Relaxed structures from a DFT study of the reaction I* + H* → HI(g) (recombinative desorption) at neighbouring atoms of two dimers in one row (Si-I and Si-H) on otherwise clean Si(001)-2×1

They can include metastable forms and reference structures, such as a clean host or a free molecule. Learned potentials proposed many of the starting structures, and made any amorphous part.

A slab (H33ISi112), relaxed in r2SCAN+rVV10 with the first 64 atoms held:
146
Lattice="15.3748 0 0 0 15.3748 0 0 0 25" pbc="T T F"
H 1.922 0.789 6
H 5.766 0.789 6
H 9.609 0.789 6
H 13.453 0.789 6
H 1.922 3.055 6
H 5.766 3.055 6
H 9.609 3.055 6
H 13.453 3.055 6
H 1.922 4.633 6
H 5.766 4.633 6
H 9.609 4.633 6
H 13.453 4.633 6
H 1.922 6.899 6
H 5.766 6.899 6
H 9.609 6.899 6
H 13.453 6.899 6
H 1.922 8.476 6
H 5.766 8.476 6
H 9.609 8.476 6
H 13.453 8.476 6
H 1.922 10.742 6
H 5.766 10.742 6
H 9.609 10.742 6
H 13.453 10.742 6
H 1.922 12.32 6
H 5.766 12.32 6
H 9.609 12.32 6
H 13.453 12.32 6
H 1.922 14.586 6
H 5.766 14.586 6
H 9.609 14.586 6
H 13.453 14.586 6
Si 1.922 1.922 6.968
Si 5.766 1.922 6.968
Si 9.609 1.922 6.968
Si 13.453 1.922 6.968
Si 1.922 5.766 6.968
Si 5.766 5.766 6.968
Si 9.609 5.766 6.968
Si 13.453 5.766 6.968
Si 1.922 9.609 6.968
Si 5.766 9.609 6.968
Si 9.609 9.609 6.968
Si 13.453 9.609 6.968
Si 1.922 13.453 6.968
Si 5.766 13.453 6.968
Si 9.609 13.453 6.968
Si 13.453 13.453 6.968
Si 0 1.922 8.327
Si 3.844 1.922 8.327
Si 7.687 1.922 8.327
Si 11.531 1.922 8.327
Si 0 5.766 8.327
Si 3.844 5.766 8.327
Si 7.687 5.766 8.327
Si 11.531 5.766 8.327
Si 0 9.609 8.327
Si 3.844 9.609 8.327
Si 7.687 9.609 8.327
Si 11.531 9.609 8.327
Si 0 13.453 8.327
Si 3.844 13.453 8.327
Si 7.687 13.453 8.327
Si 11.531 13.453 8.327
Si 3.899 0.003 9.675
Si 15.356 0.002 9.68
Si 3.862 3.844 9.688
Si 7.627 3.845 9.687
Si 11.544 3.841 9.687
Si 15.31 3.844 9.682
Si 3.907 7.685 9.677
Si 7.679 7.694 9.698
Si 11.591 7.691 9.689
Si 15.364 7.686 9.684
Si 3.86 11.531 9.681
Si 7.628 11.528 9.682
Si 11.556 11.53 9.68
Si 15.315 11.53 9.679
Si 7.665 15.373 9.682
Si 11.587 15.373 9.684
Si 1.948 0.002 10.937
Si 9.629 0.002 10.946
Si 1.89 3.847 10.94
Si 1.957 7.683 10.942
Si 1.893 11.527 10.939
Si 9.59 11.515 10.934
Si 9.581 3.852 10.952
Si 9.65 7.697 10.975
Si 5.781 0.013 11.127
Si 13.481 0.008 11.134
Si 13.423 3.843 11.14
Si 5.738 3.853 11.147
Si 5.785 7.677 11.136
Si 13.486 7.676 11.136
Si 5.737 11.524 11.135
Si 13.431 11.525 11.135
Si 9.61 13.435 12.247
Si 1.918 1.923 12.265
Si 9.601 1.92 12.277
Si 1.923 5.764 12.276
Si 9.593 5.766 12.284
Si 1.926 9.607 12.267
Si 9.605 9.638 12.309
Si 1.918 13.453 12.259
Si 5.758 1.925 12.548
Si 5.743 9.598 12.537
Si 13.472 9.598 12.535
Si 5.728 13.463 12.516
Si 13.47 13.456 12.528
Si 13.448 1.923 12.552
Si 5.776 5.769 12.566
Si 13.446 5.759 12.553
Si 7.757 13.431 13.741
Si 3.73 1.819 13.8
Si 11.418 1.822 13.804
Si 0.104 2.03 13.802
Si 7.776 2.054 13.816
Si 0.1 5.654 13.803
Si 7.814 5.718 13.798
Si 3.742 5.877 13.811
Si 11.418 5.867 13.808
Si 11.474 9.45 13.824
Si 3.733 9.494 13.812
Si 7.767 9.577 13.77
Si 0.113 9.71 13.798
Si 0.11 13.346 13.797
Si 3.724 13.565 13.801
Si 11.441 13.559 13.763
Si 0.992 0.002 14.532
Si 8.691 0.042 14.534
Si 2.851 3.85 14.54
Si 10.514 3.852 14.528
Si 0.99 7.679 14.536
Si 2.851 11.528 14.533
Si 10.731 11.496 14.544
Si 8.451 7.668 14.965
Si 8.384 11.513 14.953
Si 8.297 3.88 15.238
Si 10.913 15.361 15.242
Si 3.214 0.005 15.263
Si 0.627 3.842 15.262
Si 3.208 7.684 15.273
Si 10.875 7.661 15.274
Si 0.625 11.529 15.256
H 8.036 11.558 16.4
I 7.287 7.718 17.164

A slab (H33ISi112), relaxed in r2SCAN+rVV10 with the first 64 atoms held:
146
Lattice="15.3748 0 0 0 15.3748 0 0 0 25" pbc="T T F"
H 1.922 0.789 6
H 5.766 0.789 6
H 9.609 0.789 6
H 13.453 0.789 6
H 1.922 3.055 6
H 5.766 3.055 6
H 9.609 3.055 6
H 13.453 3.055 6
H 1.922 4.633 6
H 5.766 4.633 6
H 9.609 4.633 6
H 13.453 4.633 6
H 1.922 6.899 6
H 5.766 6.899 6
H 9.609 6.899 6
H 13.453 6.899 6
H 1.922 8.476 6
H 5.766 8.476 6
H 9.609 8.476 6
H 13.453 8.476 6
H 1.922 10.742 6
H 5.766 10.742 6
H 9.609 10.742 6
H 13.453 10.742 6
H 1.922 12.32 6
H 5.766 12.32 6
H 9.609 12.32 6
H 13.453 12.32 6
H 1.922 14.586 6
H 5.766 14.586 6
H 9.609 14.586 6
H 13.453 14.586 6
Si 1.922 1.922 6.968
Si 5.766 1.922 6.968
Si 9.609 1.922 6.968
Si 13.453 1.922 6.968
Si 1.922 5.766 6.968
Si 5.766 5.766 6.968
Si 9.609 5.766 6.968
Si 13.453 5.766 6.968
Si 1.922 9.609 6.968
Si 5.766 9.609 6.968
Si 9.609 9.609 6.968
Si 13.453 9.609 6.968
Si 1.922 13.453 6.968
Si 5.766 13.453 6.968
Si 9.609 13.453 6.968
Si 13.453 13.453 6.968
Si 0 1.922 8.327
Si 3.844 1.922 8.327
Si 7.687 1.922 8.327
Si 11.531 1.922 8.327
Si 0 5.766 8.327
Si 3.844 5.766 8.327
Si 7.687 5.766 8.327
Si 11.531 5.766 8.327
Si 0 9.609 8.327
Si 3.844 9.609 8.327
Si 7.687 9.609 8.327
Si 11.531 9.609 8.327
Si 0 13.453 8.327
Si 3.844 13.453 8.327
Si 7.687 13.453 8.327
Si 11.531 13.453 8.327
Si 3.864 0 9.688
Si 7.628 -0.001 9.687
Si 11.544 0.002 9.689
Si 15.311 0.001 9.682
Si 3.898 3.841 9.673
Si 7.664 3.844 9.68
Si 11.589 3.845 9.683
Si 15.358 3.842 9.681
Si 3.859 7.688 9.681
Si 7.629 7.69 9.681
Si 11.554 7.689 9.682
Si 15.314 7.689 9.679
Si 3.907 11.534 9.676
Si 7.681 11.523 9.699
Si 11.589 11.526 9.691
Si 15.363 11.533 9.683
Si 1.891 -0.002 10.939
Si 1.949 3.842 10.939
Si 9.63 3.831 10.941
Si 1.892 7.689 10.939
Si 9.588 7.702 10.936
Si 1.957 11.536 10.939
Si 9.649 11.513 10.983
Si 9.58 15.359 10.955
Si 13.424 0.003 11.14
Si 5.78 3.83 11.124
Si 13.482 3.838 11.134
Si 5.738 7.696 11.133
Si 13.43 7.695 11.137
Si 5.786 11.545 11.134
Si 13.487 11.545 11.135
Si 5.742 15.366 11.148
Si 9.617 5.775 12.237
Si 1.919 1.921 12.265
Si 9.604 1.919 12.279
Si 1.92 5.765 12.263
Si 1.926 9.612 12.263
Si 9.607 9.568 12.327
Si 9.589 13.446 12.288
Si 1.926 13.455 12.272
Si 5.76 1.921 12.549
Si 5.724 5.755 12.509
Si 13.473 5.763 12.528
Si 5.745 9.624 12.534
Si 13.478 9.625 12.537
Si 13.45 1.924 12.553
Si 5.785 13.451 12.567
Si 13.449 13.462 12.551
Si 7.756 5.776 13.721
Si 0.105 1.816 13.803
Si 7.779 1.794 13.817
Si 3.733 2.029 13.801
Si 11.421 2.034 13.808
Si 3.727 5.656 13.803
Si 11.44 5.666 13.755
Si 0.11 5.873 13.801
Si 0.119 9.511 13.798
Si 3.734 9.727 13.804
Si 7.759 9.67 13.782
Si 11.487 9.784 13.832
Si 3.746 13.347 13.803
Si 11.421 13.369 13.801
Si 7.819 13.485 13.814
Si 0.104 13.567 13.802
Si 10.521 0.006 14.533
Si 0.996 3.843 14.533
Si 8.696 3.804 14.537
Si 2.856 7.693 14.533
Si 10.742 7.735 14.534
Si 0.994 11.542 14.538
Si 2.853 15.372 14.537
Si 8.394 7.706 14.897
Si 8.441 11.553 15.024
Si 10.915 3.871 15.246
Si 8.302 15.342 15.233
Si 0.629 0.003 15.263
Si 3.218 3.842 15.266
Si 0.631 7.692 15.256
Si 3.216 11.538 15.266
Si 10.871 11.572 15.252
H 7.808 11.525 16.376
I 7.808 7.6 17.294

A slab (H33ISi112), relaxed in r2SCAN+rVV10 with the first 64 atoms held:
146
Lattice="15.3748 0 0 0 15.3748 0 0 0 25" pbc="T T F"
H 1.922 0.789 6
H 5.766 0.789 6
H 9.609 0.789 6
H 13.453 0.789 6
H 1.922 3.055 6
H 5.766 3.055 6
H 9.609 3.055 6
H 13.453 3.055 6
H 1.922 4.633 6
H 5.766 4.633 6
H 9.609 4.633 6
H 13.453 4.633 6
H 1.922 6.899 6
H 5.766 6.899 6
H 9.609 6.899 6
H 13.453 6.899 6
H 1.922 8.476 6
H 5.766 8.476 6
H 9.609 8.476 6
H 13.453 8.476 6
H 1.922 10.742 6
H 5.766 10.742 6
H 9.609 10.742 6
H 13.453 10.742 6
H 1.922 12.32 6
H 5.766 12.32 6
H 9.609 12.32 6
H 13.453 12.32 6
H 1.922 14.586 6
H 5.766 14.586 6
H 9.609 14.586 6
H 13.453 14.586 6
Si 1.922 1.922 6.968
Si 5.766 1.922 6.968
Si 9.609 1.922 6.968
Si 13.453 1.922 6.968
Si 1.922 5.766 6.968
Si 5.766 5.766 6.968
Si 9.609 5.766 6.968
Si 13.453 5.766 6.968
Si 1.922 9.609 6.968
Si 5.766 9.609 6.968
Si 9.609 9.609 6.968
Si 13.453 9.609 6.968
Si 1.922 13.453 6.968
Si 5.766 13.453 6.968
Si 9.609 13.453 6.968
Si 13.453 13.453 6.968
Si 0 1.922 8.327
Si 3.844 1.922 8.327
Si 7.687 1.922 8.327
Si 11.531 1.922 8.327
Si 0 5.766 8.327
Si 3.844 5.766 8.327
Si 7.687 5.766 8.327
Si 11.531 5.766 8.327
Si 0 9.609 8.327
Si 3.844 9.609 8.327
Si 7.687 9.609 8.327
Si 11.531 9.609 8.327
Si 0 13.453 8.327
Si 3.844 13.453 8.327
Si 7.687 13.453 8.327
Si 11.531 13.453 8.327
Si 3.864 0.001 9.684
Si 11.545 0 9.683
Si 15.32 0.003 9.672
Si 3.902 3.841 9.679
Si 7.668 3.841 9.684
Si 11.586 3.844 9.688
Si 15.35 3.844 9.691
Si 3.866 7.686 9.683
Si 7.652 7.699 9.7
Si 11.563 7.692 9.686
Si 15.323 7.684 9.677
Si 3.9 11.532 9.677
Si 7.658 11.53 9.68
Si 11.579 11.528 9.687
Si 15.354 11.528 9.685
Si 7.624 15.372 9.682
Si 1.894 0.001 10.937
Si 9.579 0.012 10.945
Si 1.949 3.846 10.94
Si 1.899 7.682 10.942
Si 1.948 11.528 10.94
Si 9.619 11.531 10.945
Si 9.63 3.856 10.951
Si 9.619 7.721 10.973
Si 13.435 0.012 11.118
Si 5.787 3.834 11.133
Si 5.745 7.682 11.134
Si 13.446 7.668 11.134
Si 5.78 11.532 11.135
Si 13.471 11.513 11.139
Si 5.738 15.373 11.144
Si 13.471 3.851 11.153
Si 1.917 1.922 12.264
Si 9.598 1.931 12.284
Si 1.923 5.763 12.275
Si 9.653 5.782 12.26
Si 1.926 9.606 12.266
Si 9.607 9.655 12.33
Si 1.922 13.454 12.261
Si 9.55 13.453 12.251
Si 13.454 1.916 12.548
Si 5.755 5.754 12.533
Si 5.745 9.603 12.534
Si 13.476 9.584 12.543
Si 5.758 13.452 12.549
Si 13.497 13.459 12.501
Si 5.763 1.919 12.556
Si 13.43 5.766 12.573
Si 7.801 5.799 13.737
Si 11.465 13.436 13.714
Si 0.105 1.813 13.802
Si 7.785 1.8 13.825
Si 3.731 2.029 13.801
Si 11.427 2.01 13.807
Si 3.742 5.652 13.808
Si 11.391 5.76 13.82
Si 0.1 5.871 13.803
Si 11.487 9.424 13.845
Si 0.118 9.484 13.805
Si 7.76 9.579 13.779
Si 3.734 9.711 13.802
Si 3.732 13.347 13.799
Si 7.785 13.512 13.797
Si 0.115 13.562 13.801
Si 2.841 0 14.533
Si 10.475 0.008 14.533
Si 0.988 3.844 14.536
Si 8.713 3.811 14.543
Si 2.863 7.679 14.546
Si 0.985 11.523 14.53
Si 10.676 11.446 14.584
Si 8.497 7.68 14.969
Si 8.322 11.529 14.954
Si 10.926 3.861 15.195
Si 10.905 7.613 15.227
Si 0.619 0 15.267
Si 3.212 3.839 15.265
Si 0.636 7.676 15.27
Si 3.207 11.53 15.254
Si 8.268 15.336 15.257
H 7.999 11.538 16.409
I 7.271 7.646 17.138

A slab (H33ISi112), relaxed in r2SCAN+rVV10 with the first 64 atoms held:
146
Lattice="15.3748 0 0 0 15.3748 0 0 0 25" pbc="T T F"
H 1.922 0.789 6
H 5.766 0.789 6
H 9.609 0.789 6
H 13.453 0.789 6
H 1.922 3.055 6
H 5.766 3.055 6
H 9.609 3.055 6
H 13.453 3.055 6
H 1.922 4.633 6
H 5.766 4.633 6
H 9.609 4.633 6
H 13.453 4.633 6
H 1.922 6.899 6
H 5.766 6.899 6
H 9.609 6.899 6
H 13.453 6.899 6
H 1.922 8.476 6
H 5.766 8.476 6
H 9.609 8.476 6
H 13.453 8.476 6
H 1.922 10.742 6
H 5.766 10.742 6
H 9.609 10.742 6
H 13.453 10.742 6
H 1.922 12.32 6
H 5.766 12.32 6
H 9.609 12.32 6
H 13.453 12.32 6
H 1.922 14.586 6
H 5.766 14.586 6
H 9.609 14.586 6
H 13.453 14.586 6
Si 1.922 1.922 6.968
Si 5.766 1.922 6.968
Si 9.609 1.922 6.968
Si 13.453 1.922 6.968
Si 1.922 5.766 6.968
Si 5.766 5.766 6.968
Si 9.609 5.766 6.968
Si 13.453 5.766 6.968
Si 1.922 9.609 6.968
Si 5.766 9.609 6.968
Si 9.609 9.609 6.968
Si 13.453 9.609 6.968
Si 1.922 13.453 6.968
Si 5.766 13.453 6.968
Si 9.609 13.453 6.968
Si 13.453 13.453 6.968
Si 0 1.922 8.327
Si 3.844 1.922 8.327
Si 7.687 1.922 8.327
Si 11.531 1.922 8.327
Si 0 5.766 8.327
Si 3.844 5.766 8.327
Si 7.687 5.766 8.327
Si 11.531 5.766 8.327
Si 0 9.609 8.327
Si 3.844 9.609 8.327
Si 7.687 9.609 8.327
Si 11.531 9.609 8.327
Si 0 13.453 8.327
Si 3.844 13.453 8.327
Si 7.687 13.453 8.327
Si 11.531 13.453 8.327
Si 3.864 0 9.687
Si 7.628 -0.001 9.686
Si 11.543 0.001 9.687
Si 15.315 0.002 9.678
Si 3.9 3.841 9.677
Si 7.669 3.843 9.684
Si 11.588 3.844 9.687
Si 15.353 3.843 9.687
Si 3.863 7.687 9.683
Si 7.64 7.69 9.688
Si 11.557 7.689 9.682
Si 15.318 7.686 9.679
Si 3.902 11.533 9.677
Si 7.667 11.53 9.685
Si 11.583 11.529 9.686
Si 15.357 11.531 9.685
Si 1.892 0.001 10.939
Si 1.95 3.844 10.94
Si 1.895 7.686 10.941
Si 1.952 11.532 10.94
Si 9.632 3.848 10.951
Si 9.601 7.703 10.95
Si 9.629 11.527 10.953
Si 9.58 15.373 10.955
Si 13.429 0.008 11.132
Si 5.785 3.832 11.128
Si 13.476 3.845 11.146
Si 5.744 7.688 11.134
Si 13.436 7.68 11.137
Si 5.783 11.538 11.133
Si 13.476 11.529 11.137
Si 5.74 15.371 11.146
Si 1.921 1.922 12.266
Si 9.604 1.926 12.283
Si 1.923 5.764 12.269
Si 9.643 5.78 12.26
Si 1.926 9.609 12.266
Si 9.612 9.614 12.289
Si 9.573 13.446 12.271
Si 1.924 13.454 12.267
Si 5.742 5.753 12.522
Si 5.751 9.613 12.533
Si 13.473 9.605 12.538
Si 13.473 13.46 12.529
Si 5.763 1.921 12.553
Si 13.452 1.92 12.554
Si 13.452 5.765 12.557
Si 5.772 13.452 12.556
Si 7.782 5.781 13.732
Si 0.107 1.814 13.804
Si 7.784 1.804 13.823
Si 3.734 2.028 13.803
Si 11.425 2.028 13.814
Si 3.736 5.653 13.806
Si 11.418 5.694 13.802
Si 0.108 5.872 13.803
Si 0.116 9.496 13.802
Si 7.78 9.624 13.76
Si 11.45 9.608 13.784
Si 3.738 9.718 13.802
Si 3.74 13.346 13.801
Si 11.439 13.423 13.757
Si 7.803 13.505 13.805
Si 0.111 13.563 13.803
Si 10.495 0.024 14.542
Si 0.993 3.843 14.538
Si 8.719 3.806 14.545
Si 2.863 7.686 14.54
Si 0.991 11.53 14.534
Si 2.852 15.373 14.537
Si 8.426 7.692 14.938
Si 10.82 7.665 14.922
Si 10.763 11.526 14.944
Si 8.364 11.544 14.99
Si 10.933 3.857 15.243
Si 8.28 15.346 15.246
Si 0.628 0.001 15.265
Si 3.217 3.84 15.267
Si 0.637 7.684 15.263
Si 3.214 11.533 15.259
H 7.855 11.52 16.391
I 7.418 7.652 17.202

A slab (H32Si112), relaxed in r2SCAN+rVV10 with the first 64 atoms held:
144
Lattice="15.3748 0 0 0 15.3748 0 0 0 25" pbc="T T F"
H 1.922 0.789 6
H 5.766 0.789 6
H 9.609 0.789 6
H 13.453 0.789 6
H 1.922 3.055 6
H 5.766 3.055 6
H 9.609 3.055 6
H 13.453 3.055 6
H 1.922 4.633 6
H 5.766 4.633 6
H 9.609 4.633 6
H 13.453 4.633 6
H 1.922 6.899 6
H 5.766 6.899 6
H 9.609 6.899 6
H 13.453 6.899 6
H 1.922 8.476 6
H 5.766 8.476 6
H 9.609 8.476 6
H 13.453 8.476 6
H 1.922 10.742 6
H 5.766 10.742 6
H 9.609 10.742 6
H 13.453 10.742 6
H 1.922 12.32 6
H 5.766 12.32 6
H 9.609 12.32 6
H 13.453 12.32 6
H 1.922 14.586 6
H 5.766 14.586 6
H 9.609 14.586 6
H 13.453 14.586 6
Si 1.922 1.922 6.968
Si 5.766 1.922 6.968
Si 9.609 1.922 6.968
Si 13.453 1.922 6.968
Si 1.922 5.766 6.968
Si 5.766 5.766 6.968
Si 9.609 5.766 6.968
Si 13.453 5.766 6.968
Si 1.922 9.609 6.968
Si 5.766 9.609 6.968
Si 9.609 9.609 6.968
Si 13.453 9.609 6.968
Si 1.922 13.453 6.968
Si 5.766 13.453 6.968
Si 9.609 13.453 6.968
Si 13.453 13.453 6.968
Si 0 1.922 8.327
Si 3.844 1.922 8.327
Si 7.687 1.922 8.327
Si 11.531 1.922 8.327
Si 0 5.766 8.327
Si 3.844 5.766 8.327
Si 7.687 5.766 8.327
Si 11.531 5.766 8.327
Si 0 9.609 8.327
Si 3.844 9.609 8.327
Si 7.687 9.609 8.327
Si 11.531 9.609 8.327
Si 0 13.453 8.327
Si 3.844 13.453 8.327
Si 7.687 13.453 8.327
Si 11.531 13.453 8.327
Si 3.864 0 9.686
Si 7.628 0 9.682
Si 11.55 0.003 9.681
Si 15.317 0.002 9.677
Si 3.901 3.841 9.677
Si 7.669 3.841 9.681
Si 11.591 3.843 9.683
Si 15.355 3.843 9.686
Si 3.865 7.687 9.685
Si 7.642 7.689 9.691
Si 11.551 7.687 9.685
Si 15.314 7.686 9.681
Si 3.904 11.533 9.681
Si 7.668 11.531 9.685
Si 11.576 11.53 9.691
Si 15.354 11.532 9.686
Si 1.893 0.002 10.94
Si 9.585 0.002 10.939
Si 1.95 3.845 10.939
Si 9.633 3.841 10.94
Si 1.894 7.687 10.94
Si 1.95 11.534 10.939
Si 9.597 7.693 10.963
Si 9.621 11.525 10.964
Si 5.741 -0.001 11.143
Si 13.431 0.01 11.129
Si 5.787 3.834 11.128
Si 13.478 3.844 11.143
Si 5.746 7.688 11.139
Si 13.431 7.679 11.14
Si 5.788 11.539 11.14
Si 13.472 11.531 11.139
Si 1.921 1.924 12.266
Si 9.61 1.921 12.27
Si 1.919 5.765 12.267
Si 9.642 5.759 12.263
Si 1.922 9.611 12.263
Si 9.609 9.609 12.304
Si 1.923 13.455 12.267
Si 9.576 13.459 12.264
Si 5.744 5.753 12.529
Si 5.747 9.613 12.543
Si 13.471 9.605 12.543
Si 13.473 13.465 12.53
Si 5.765 1.922 12.55
Si 13.453 1.921 12.551
Si 13.45 5.76 12.558
Si 5.769 13.458 12.558
Si 0.107 1.815 13.804
Si 7.791 1.807 13.809
Si 3.736 2.028 13.802
Si 11.427 2.036 13.81
Si 3.732 5.651 13.804
Si 11.417 5.658 13.801
Si 7.78 5.77 13.754
Si 0.106 5.869 13.803
Si 0.114 9.497 13.803
Si 7.769 9.605 13.792
Si 11.45 9.614 13.791
Si 3.729 9.72 13.802
Si 3.738 13.346 13.803
Si 11.438 13.448 13.754
Si 0.11 13.565 13.803
Si 7.8 13.561 13.801
Si 10.489 0.044 14.542
Si 0.992 3.842 14.539
Si 8.73 3.8 14.539
Si 2.855 7.685 14.534
Si 0.989 11.531 14.535
Si 2.85 15.373 14.535
Si 8.432 11.57 14.849
Si 10.79 7.649 14.852
Si 8.47 7.675 14.909
Si 10.749 11.543 14.91
Si 0.627 0.002 15.265
Si 8.276 0 15.271
Si 3.216 3.839 15.266
Si 10.942 3.844 15.271
Si 0.633 7.683 15.262
Si 3.211 11.533 15.263
